Relaxed point defects in In2CdSnN4 (Pmn21)

Each is one defect in a periodic cell, named by the atoms that it adds and removes. Nearby atoms may have rearranged, and its site needn't be the most stable one. Unless it was free, the lattice is the bulk crystal's, which may come from another functional.

In in place of one N atom (Cd8In17N31Sn8, charge +2), loosely relaxed in r2SCAN+rVV10:
64
Lattice="7.1147 6.0865 -5.7128 7.1147 -6.0865 -5.7128 -7.1147 6.0865 -5.7128" pbc="T T T"
N 7.111 4.893 -15.088
In 5.22 4.107 -14.436
In 9.005 4.109 -14.44
Sn 3.592 7.113 -14.25
Cd 7.113 2.41 -13.378
N 3.545 1.087 -12.245
N 10.675 1.083 -12.249
N 5.505 3.92 -12.24
N 8.713 3.918 -12.243
N 1.689 3.989 -12.212
N 3.581 7.147 -12.2
N 1.671 10.109 -12.114
N 7.11 0.964 -11.713
In 1.749 1.975 -11.484
Cd 3.569 4.994 -11.495
Sn 7.11 5.003 -11.451
In 1.755 8.049 -11.529
In 5.2 1.963 -11.265
In 9.022 1.961 -11.266
N 7.11 -1.197 -9.411
N 7.113 4.93 -9.392
N -1.864 2.015 -9.32
N 1.857 2.025 -9.313
N -1.728 7.967 -9.299
N 1.727 7.972 -9.304
N 3.602 -0.905 -9.23
N 10.619 -0.913 -9.223
N 5.179 2.038 -9.16
N 9.045 2.037 -9.162
N 3.556 5.122 -9.21
In 0.007 6.293 -9.122
Cd 7.111 0.954 -8.694
In 5.33 -2.066 -8.649
In 8.887 -2.067 -8.64
Cd -0.001 0.955 -8.597
Sn -3.508 7.092 -8.586
Sn 3.504 7.093 -8.59
Sn 3.515 1.031 -8.535
In -1.896 3.979 -8.521
In 1.889 3.988 -8.506
In 5.34 4.075 -8.546
In 8.884 4.075 -8.548
N 5.405 -2.104 -6.51
N 3.53 1.059 -6.484
N 7.113 0.884 -6.419
N -1.665 3.987 -6.414
N 1.665 3.983 -6.398
N 5.44 4.021 -6.397
N 7.112 -5.209 -6.342
N -0.001 0.874 -6.329
Sn 7.099 -1.132 -5.87
In 5.357 -4.115 -5.777
Cd 3.534 -1.094 -5.784
In 5.356 1.961 -5.811
Sn -0.001 5.014 -5.753
Cd -3.545 5.053 -5.78
Cd 3.541 5.053 -5.774
In 1.755 1.949 -5.698
In -1.759 1.952 -5.705
Sn 7.113 5.012 -5.729
N -1.945 1.981 -3.573
N 1.94 1.981 -3.566
N 3.555 -0.964 -3.499
Cd -0.004 0.992 -2.9

In in place of one N atom (Cd8In17N31Sn8, charge +4), loosely relaxed in r2SCAN+rVV10:
64
Lattice="7.1147 6.0865 -5.7128 7.1147 -6.0865 -5.7128 -7.1147 6.0865 -5.7128" pbc="T T T"
N 7.141 4.837 -15.131
In 5.335 4.038 -14.308
In 8.907 4.018 -14.277
N 3.604 1.27 -12.323
N 5.446 4.07 -12.152
N 3.694 7.303 -12.179
N 7.124 0.865 -12.061
N 10.66 1.067 -12.108
N 8.771 4.011 -12.14
N 1.692 4.108 -12.149
N 1.729 10.038 -12.135
In 1.581 7.944 -11.574
In 5.404 2.028 -11.469
In 1.801 2.086 -11.515
In 8.865 1.964 -11.397
Sn 0.011 4.981 -11.364
Sn 7.115 4.993 -11.432
Cd 3.58 5.116 -11.405
N 7.125 -1.181 -9.364
N 1.992 2.009 -9.35
N 7.13 4.952 -9.383
N 2.127 8.14 -9.436
N 3.635 -1.078 -9.263
N 5.259 1.985 -9.329
N 9.016 2.023 -9.252
N 0.041 4.944 -9.31
N -1.829 8.105 -9.335
N 10.691 -0.948 -9.146
N -1.804 1.971 -9.096
N 3.575 5.097 -9.141
Cd 0.179 0.889 -9.03
Sn 3.622 0.957 -8.653
Cd 7.117 0.951 -8.658
In 8.921 -2.028 -8.589
Sn 10.65 1.01 -8.57
In 1.818 4.013 -8.575
In 5.343 4.006 -8.616
In -1.783 4.098 -8.604
In 8.917 4.056 -8.598
Cd 0.066 7.097 -8.619
In 5.457 -2.03 -8.362
Sn 3.607 7.007 -8.439
N 3.54 1.025 -6.582
In -1.161 1.632 -6.595
N 5.451 3.996 -6.469
N 6.999 0.808 -6.387
N -1.636 3.826 -6.399
N 1.64 4.009 -6.429
N 7.155 -5.209 -6.262
N 5.446 -2.115 -6.25
Cd -3.709 5.372 -5.887
In 5.307 1.977 -5.77
Sn 7.126 4.945 -5.775
Cd 3.541 -1.064 -5.698
In 1.896 2.042 -5.722
Sn -0.023 4.982 -5.7
Cd 3.568 5.001 -5.705
In 5.358 -4.16 -5.649
In -3.103 2.911 -4.96
N 1.901 2.014 -3.601
N 3.566 -0.939 -3.422
N -1.899 2.03 -3.444
Cd 0.014 0.999 -2.874
Sn 3.606 1.057 -2.944

In in place of one N atom (Cd8In17N31Sn8, charge +6), loosely relaxed in r2SCAN+rVV10:
64
Lattice="7.1147 6.0865 -5.7128 7.1147 -6.0865 -5.7128 -7.1147 6.0865 -5.7128" pbc="T T T"
N 7.125 4.969 -15.013
In 8.89 4.02 -14.266
In 5.332 4.055 -14.23
N 10.665 1.057 -12.271
In 1.441 1.862 -12.332
N 3.538 7.559 -12.341
N 7.299 0.798 -12.078
N 3.533 1.277 -12.118
N 8.757 4.045 -12.133
N 1.658 10.224 -12.097
N 1.785 3.991 -12.031
N 5.323 3.951 -12.01
Cd 3.716 5.596 -11.682
In 5.608 1.801 -11.549
In 8.948 2.024 -11.466
Sn 0.045 5.01 -11.389
Sn 7.084 4.965 -11.403
In 1.719 8.199 -11.434
Sn -0.034 11.092 -11.364
In 3.388 3.179 -10.696
N 4.852 2.144 -9.407
N 7.089 4.83 -9.366
N 7.119 -1.105 -9.261
N -1.868 2.095 -9.306
N 8.957 2.091 -9.327
N 0.042 4.887 -9.339
N 3.548 5.043 -9.253
N 1.877 8.099 -9.303
N -1.849 8.121 -9.188
N 3.574 -1.011 -9.141
N 10.737 -0.853 -9.071
Sn 10.651 1.165 -8.658
In 8.979 -1.917 -8.607
Cd 0.037 7.072 -8.633
Sn 3.537 7.128 -8.613
In 5.375 -2.104 -8.522
Cd -0.25 0.891 -8.459
Cd 7.219 1.005 -8.523
In -1.774 4.089 -8.531
In 8.902 4.091 -8.527
Sn -3.483 7.108 -8.541
In 5.368 4.066 -8.42
Sn 3.787 0.779 -8.314
In 1.74 4.393 -8.269
N 6.856 -5.299 -6.439
N 5.492 -2.036 -6.388
N 3.547 1.075 -6.351
N -1.659 4.173 -6.389
N 7.118 0.896 -6.29
N 5.435 3.97 -6.322
N -0.038 0.894 -6.237
N 1.714 3.965 -6.232
In 5.28 -4.063 -5.73
In -1.759 2.159 -5.746
Cd -3.582 5.133 -5.696
Cd 3.549 -1.121 -5.629
In 1.733 1.926 -5.563
In 5.375 1.976 -5.612
Sn 0.028 4.992 -5.602
Cd 3.621 5.085 -5.634
N -1.95 2.033 -3.625
N 3.567 -0.929 -3.38
N 1.849 2.018 -3.314
Cd -0.208 0.846 -3.067

In in place of one N atom (Cd8In17N31Sn8, charge -2), loosely relaxed in r2SCAN+rVV10:
64
Lattice="7.1147 6.0865 -5.7128 7.1147 -6.0865 -5.7128 -7.1147 6.0865 -5.7128" pbc="T T T"
N 7.098 4.816 -15.208
In 5.357 4.039 -14.222
In 8.839 4.037 -14.221
Sn 3.593 7.14 -14.231
N 3.534 1.069 -12.242
N 10.661 1.07 -12.237
N 3.402 7.234 -12.185
N 1.669 10.105 -12.18
N 5.386 3.842 -12.078
N 8.807 3.844 -12.077
N 1.653 4.14 -12.137
N 7.099 0.866 -11.99
In 1.829 2.103 -11.587
Cd 3.614 5.096 -11.457
In 5.309 1.861 -11.382
In 8.886 1.863 -11.379
Sn 7.096 4.825 -11.379
Sn -0.018 5.048 -11.371
In 1.675 8.111 -11.392
N 7.097 -1.156 -9.364
Cd 0.002 1.009 -9.376
N -1.998 2.102 -9.419
N 1.985 2.114 -9.438
N -0.017 4.931 -9.316
N 7.098 4.871 -9.283
N -1.888 8.101 -9.259
N 1.854 8.099 -9.256
N 5.211 1.948 -9.242
N 8.995 1.95 -9.241
N 3.537 5.136 -9.188
N 3.477 -0.927 -9.091
N 10.718 -0.928 -9.09
In 8.904 -1.955 -8.557
In 5.269 3.999 -8.609
In 8.926 4 -8.607
Sn -3.537 7.088 -8.568
Sn 3.504 7.088 -8.562
In 5.291 -1.952 -8.549
Cd 7.103 0.973 -8.544
Sn 3.494 1.056 -8.527
In -1.815 4.044 -8.54
In 1.78 4.045 -8.54
Cd -0.018 7.066 -8.532
In -0.028 1.063 -6.794
N 3.672 1.148 -6.48
N 5.409 4.021 -6.468
N 5.425 -1.951 -6.416
N -1.802 4.222 -6.39
N 1.763 4.217 -6.389
N 7.094 0.905 -6.281
N 7.098 -5.14 -6.245
In 5.253 -3.988 -5.859
Sn 7.097 4.976 -5.845
Cd 3.464 -0.988 -5.746
In 5.398 2.027 -5.682
Sn -0.02 4.985 -5.711
In -2.029 2.185 -5.604
In 1.985 2.177 -5.615
Cd -3.689 5.12 -5.639
Cd 3.648 5.118 -5.637
N 3.543 -0.952 -3.478
N -1.956 2.076 -3.44
N 1.918 2.072 -3.449
Cd -0.02 0.988 -2.969

In in place of one N atom (Cd8In17N31Sn8, charge +3, atomic moments summing to 0.7 μB), loosely relaxed in r2SCAN+rVV10:
64
Lattice="7.1147 6.0865 -5.7128 7.1147 -6.0865 -5.7128 -7.1147 6.0865 -5.7128" pbc="T T T"
N 7.111 4.89 -15.088
In 5.215 4.122 -14.431
In 9.009 4.123 -14.432
Sn 3.587 7.115 -14.251
Cd 7.111 2.451 -13.377
N 3.553 1.084 -12.243
N 10.67 1.084 -12.244
N 5.508 3.919 -12.232
N 8.714 3.919 -12.232
N 1.713 3.968 -12.204
N 3.581 7.142 -12.201
N 1.671 10.105 -12.115
N 7.111 0.939 -11.779
In 1.754 1.947 -11.477
Cd 3.586 4.998 -11.485
In 1.783 8.064 -11.512
Sn 7.111 5.01 -11.443
In 5.214 1.952 -11.267
In 9.009 1.951 -11.267
N 7.111 -1.185 -9.381
N 7.111 4.93 -9.387
N -1.866 2.013 -9.313
N 1.859 2.015 -9.312
N -1.737 7.978 -9.289
N 1.733 7.98 -9.291
N 3.608 -0.907 -9.232
N 10.614 -0.908 -9.23
N 5.195 2.032 -9.157
N 9.028 2.03 -9.158
N 3.551 5.123 -9.207
In -0.001 6.389 -9.209
In 5.321 -2.077 -8.65
In 8.901 -2.077 -8.647
Cd -0.003 0.95 -8.591
Cd 7.111 0.964 -8.65
In 8.885 4.077 -8.551
Sn -3.513 7.091 -8.582
Sn 3.508 7.092 -8.583
Sn 3.521 1.03 -8.538
In -1.888 3.983 -8.533
In 1.882 3.986 -8.529
In 5.339 4.077 -8.549
N 5.392 -2.121 -6.495
N 3.528 1.056 -6.488
N -1.659 3.992 -6.424
N 1.653 3.991 -6.421
N 5.438 4.018 -6.4
N 7.112 -5.214 -6.346
N -0.002 0.878 -6.327
N 7.112 0.871 -6.31
Sn 7.108 -1.167 -5.963
In 5.353 -4.141 -5.766
Cd 3.522 -1.089 -5.774
In 5.327 1.976 -5.797
Cd -3.541 5.05 -5.785
Cd 3.535 5.049 -5.784
In -1.759 1.955 -5.715
In 1.753 1.955 -5.712
Sn -0.003 5.005 -5.73
Sn 7.112 5.006 -5.73
N -1.945 1.979 -3.579
N 1.94 1.979 -3.576
N 3.559 -0.963 -3.495
Cd -0.003 0.989 -2.904

In in place of one N atom (Cd8In17N31Sn8, charge +5, atomic moments summing to 0.6 μB), loosely relaxed in r2SCAN+rVV10:
64
Lattice="7.1147 6.0865 -5.7128 7.1147 -6.0865 -5.7128 -7.1147 6.0865 -5.7128" pbc="T T T"
N 7.133 4.98 -15.016
In 8.9 4.017 -14.273
In 5.339 4.062 -14.243
N 10.665 1.064 -12.261
In 1.455 1.857 -12.342
N 3.546 7.492 -12.317
N 7.29 0.814 -12.073
N 3.548 1.269 -12.117
N 8.768 4.039 -12.134
N 1.67 10.214 -12.103
N 1.792 3.99 -12.029
N 5.354 3.967 -12.031
Cd 3.711 5.519 -11.643
In 5.609 1.844 -11.538
In 8.948 2.023 -11.445
Sn 0.053 5.009 -11.384
Sn 7.099 4.98 -11.417
In 1.727 8.181 -11.446
Sn -0.024 11.086 -11.368
In 3.323 3.095 -10.587
N 4.984 2.103 -9.374
N 7.112 4.865 -9.373
N 7.114 -1.1 -9.272
N -1.86 2.081 -9.295
N 8.961 2.078 -9.301
N 0.051 4.89 -9.328
N 1.876 8.097 -9.31
N 3.554 5.034 -9.224
N -1.837 8.124 -9.212
N 3.547 -0.954 -9.115
N 10.734 -0.865 -9.094
In 8.967 -1.903 -8.6
Cd 7.129 1.034 -8.552
Sn 10.66 1.143 -8.64
Cd 0.047 7.058 -8.624
Sn 3.521 7.113 -8.603
In 5.339 -2.035 -8.518
Cd -0.158 0.935 -8.479
In -1.776 4.086 -8.54
In 8.916 4.095 -8.537
Sn -3.467 7.115 -8.54
Sn 3.54 0.927 -8.391
In 5.4 4.065 -8.437
In 1.733 4.215 -8.297
N 6.865 -5.302 -6.442
N 5.503 -2.043 -6.384
N 3.533 1.085 -6.366
N -1.664 4.163 -6.394
N 7.128 0.888 -6.297
N 5.447 3.966 -6.332
N -0.029 0.911 -6.234
N 1.705 3.964 -6.22
In 5.285 -4.066 -5.727
Cd 3.563 -1.094 -5.67
In -1.768 2.148 -5.738
Cd -3.574 5.132 -5.67
Cd 3.618 5.078 -5.661
In 5.368 1.957 -5.647
Sn 0.024 5.001 -5.615
In 1.742 1.932 -5.531
N -1.982 2.071 -3.608
N 3.575 -0.92 -3.402
N 1.852 2.022 -3.289
Cd -0.233 0.878 -3.072

In in place of one N atom (Cd8In17N31Sn8, charge -1, atomic moments summing to 0.7 μB), loosely relaxed in r2SCAN+rVV10:
64
Lattice="7.1147 6.0865 -5.7128 7.1147 -6.0865 -5.7128 -7.1147 6.0865 -5.7128" pbc="T T T"
N 7.1 4.787 -15.214
Sn 3.592 7.134 -14.252
In 5.353 4.024 -14.237
In 8.847 4.019 -14.239
N 3.53 1.081 -12.233
N 10.665 1.078 -12.237
N 3.487 7.235 -12.188
N 1.681 10.085 -12.18
N 5.396 3.858 -12.089
N 8.808 3.859 -12.09
N 1.656 4.132 -12.121
N 7.1 0.891 -11.999
In 1.816 2.092 -11.566
Cd 3.615 5.082 -11.451
In 5.307 1.877 -11.383
In 8.891 1.878 -11.383
Sn 7.103 4.827 -11.383
Sn -0.016 5.048 -11.369
In 1.702 8.087 -11.409
N 7.099 -1.158 -9.368
Cd -0.017 0.968 -9.38
N -1.992 2.1 -9.409
N 1.955 2.098 -9.408
N -0.016 4.942 -9.317
N 7.098 4.865 -9.289
N -1.902 8.09 -9.272
N 1.869 8.086 -9.274
N 5.203 1.947 -9.24
N 8.994 1.948 -9.24
N 3.543 5.131 -9.189
N 3.485 -0.936 -9.095
N 10.713 -0.935 -9.094
Cd 7.099 0.974 -8.556
In 5.272 3.996 -8.607
In 8.926 3.997 -8.606
In -1.812 4.053 -8.558
In 1.778 4.051 -8.555
Sn -3.542 7.084 -8.558
Sn 3.509 7.079 -8.561
In 8.898 -1.95 -8.538
In 5.3 -1.95 -8.537
Sn 3.49 1.048 -8.54
Cd -0.017 7.079 -8.545
In -0.034 1.09 -6.795
N 3.587 1.151 -6.477
N 5.4 4 -6.467
N 5.428 -1.956 -6.408
N -1.791 4.239 -6.405
N 1.755 4.23 -6.402
N 7.094 0.907 -6.291
N 7.097 -5.165 -6.238
In 5.263 -3.995 -5.852
Sn 7.098 4.945 -5.848
Cd 3.471 -1.001 -5.736
In 5.37 2.003 -5.694
Sn -0.016 5.018 -5.712
In -2.039 2.273 -5.563
In 1.983 2.255 -5.564
Cd -3.695 5.131 -5.645
Cd 3.657 5.127 -5.645
N 3.538 -0.951 -3.474
N -1.942 2.068 -3.436
N 1.908 2.069 -3.434
Cd -0.016 0.969 -2.945

In in place of one Cd atom (Cd7In17N32Sn8, charge +1), relaxed in r2SCAN+rVV10:
64
Lattice="7.1147 6.0865 -5.7128 7.1147 -6.0865 -5.7128 -7.1147 6.0865 -5.7128" pbc="T T T"
N 7.117 5.036 -15.048
In 5.322 4.057 -14.284
In 8.913 4.057 -14.284
Sn 3.562 7.12 -14.274
N 3.56 1.138 -12.218
N 10.675 1.138 -12.219
N 3.566 7.223 -12.217
N 1.671 4.054 -12.128
N 5.452 4.058 -12.134
N 8.784 4.058 -12.133
N 1.665 10.144 -12.123
N 7.117 0.934 -12.011
In 1.779 2.027 -11.442
In 5.347 2.023 -11.432
In 8.888 2.023 -11.433
Sn 7.118 5.037 -11.433
Cd 3.561 5.084 -11.437
In 1.771 8.105 -11.437
N 7.117 -1.133 -9.36
N 0.003 4.941 -9.369
N 7.117 4.965 -9.374
N 5.201 2.042 -9.276
N 9.034 2.042 -9.276
N -1.883 8.123 -9.278
N 1.888 8.123 -9.279
N 3.556 -0.933 -9.162
N 10.678 -0.932 -9.162
N -1.816 1.987 -9.248
N 1.819 1.985 -9.245
N 3.552 5.148 -9.155
In 5.332 -2.023 -8.575
In 8.903 -2.023 -8.575
In 0.001 0.995 -8.596
Sn 3.558 1.033 -8.561
Cd 7.117 1.012 -8.595
In -1.78 4.071 -8.57
In 1.785 4.071 -8.569
In 5.331 4.072 -8.571
In 8.903 4.073 -8.572
Sn -3.549 7.128 -8.571
Cd 0.003 7.082 -8.581
Sn 3.555 7.128 -8.572
N 3.555 1.137 -6.505
N 5.449 -2.033 -6.416
N 0.005 0.929 -6.403
N -1.657 4.05 -6.419
N 1.663 4.05 -6.418
N 5.456 4.057 -6.41
N 7.118 -5.149 -6.276
N 7.118 0.93 -6.312
In 5.341 -4.06 -5.731
Cd 3.561 -1.002 -5.724
Sn 7.118 -1.041 -5.719
In -1.772 2.027 -5.712
In 1.78 2.028 -5.711
In 5.35 2.018 -5.723
Sn 0.003 5.048 -5.708
Sn 7.118 5.048 -5.72
Cd -3.55 5.083 -5.731
Cd 3.556 5.084 -5.731
N -1.886 2.024 -3.564
N 1.892 2.025 -3.563
N 3.567 -0.938 -3.442
Cd 0.003 1.007 -2.853

In in place of one Sn atom (Cd8In17N32Sn7, charge -1), relaxed in r2SCAN+rVV10:
64
Lattice="7.1147 6.0865 -5.7128 7.1147 -6.0865 -5.7128 -7.1147 6.0865 -5.7128" pbc="T T T"
N 7.115 4.944 -15.075
In 5.321 4.07 -14.283
In 8.909 4.07 -14.283
N 3.567 1.12 -12.219
N 10.664 1.12 -12.219
N 1.72 4.022 -12.151
N 3.556 7.227 -12.218
N 5.454 4.058 -12.129
N 8.778 4.059 -12.129
N 1.674 10.156 -12.128
N 7.116 0.937 -12.005
In 1.776 2.031 -11.435
In 5.341 2.025 -11.434
In 8.889 2.025 -11.434
Sn 7.116 5.042 -11.422
In 0.001 5.056 -11.424
Cd 3.54 5.078 -11.441
In 1.759 8.111 -11.433
Sn 0.001 11.13 -11.425
N 7.115 -1.143 -9.376
N 7.115 4.947 -9.36
N -1.893 2.025 -9.273
N 1.895 2.025 -9.272
N 5.22 2.036 -9.281
N 9.011 2.035 -9.281
N 0.001 4.966 -9.286
N -1.9 8.129 -9.272
N 1.901 8.128 -9.272
N 3.561 -0.928 -9.161
N 10.67 -0.928 -9.162
N 3.559 5.152 -9.155
In 5.333 -2.029 -8.562
In 8.898 -2.03 -8.563
Cd 0.001 1.004 -8.59
Sn 3.562 1.042 -8.567
Cd 7.115 0.993 -8.574
Sn 10.67 1.042 -8.567
In -1.774 4.066 -8.577
In 1.775 4.066 -8.576
In 5.326 4.063 -8.569
In 8.905 4.062 -8.569
Sn -3.556 7.125 -8.567
Cd 0 7.089 -8.59
Sn 3.558 7.125 -8.568
N 3.56 1.141 -6.505
N 5.397 -2.066 -6.438
N -1.668 4.043 -6.41
N 1.67 4.043 -6.409
N 5.443 4.07 -6.416
N 7.116 -5.158 -6.292
N 0.001 0.926 -6.305
N 7.115 1.006 -6.33
In 5.339 -4.056 -5.723
Cd 3.576 -1.008 -5.729
In -1.771 2.015 -5.717
In 1.772 2.015 -5.717
In 5.357 2.025 -5.72
Sn 0.001 5.041 -5.727
Cd -3.549 5.081 -5.723
Cd 3.551 5.081 -5.724
N -1.889 2.019 -3.567
N 1.891 2.019 -3.567
N 3.557 -0.935 -3.442
Cd 0 1.002 -2.859
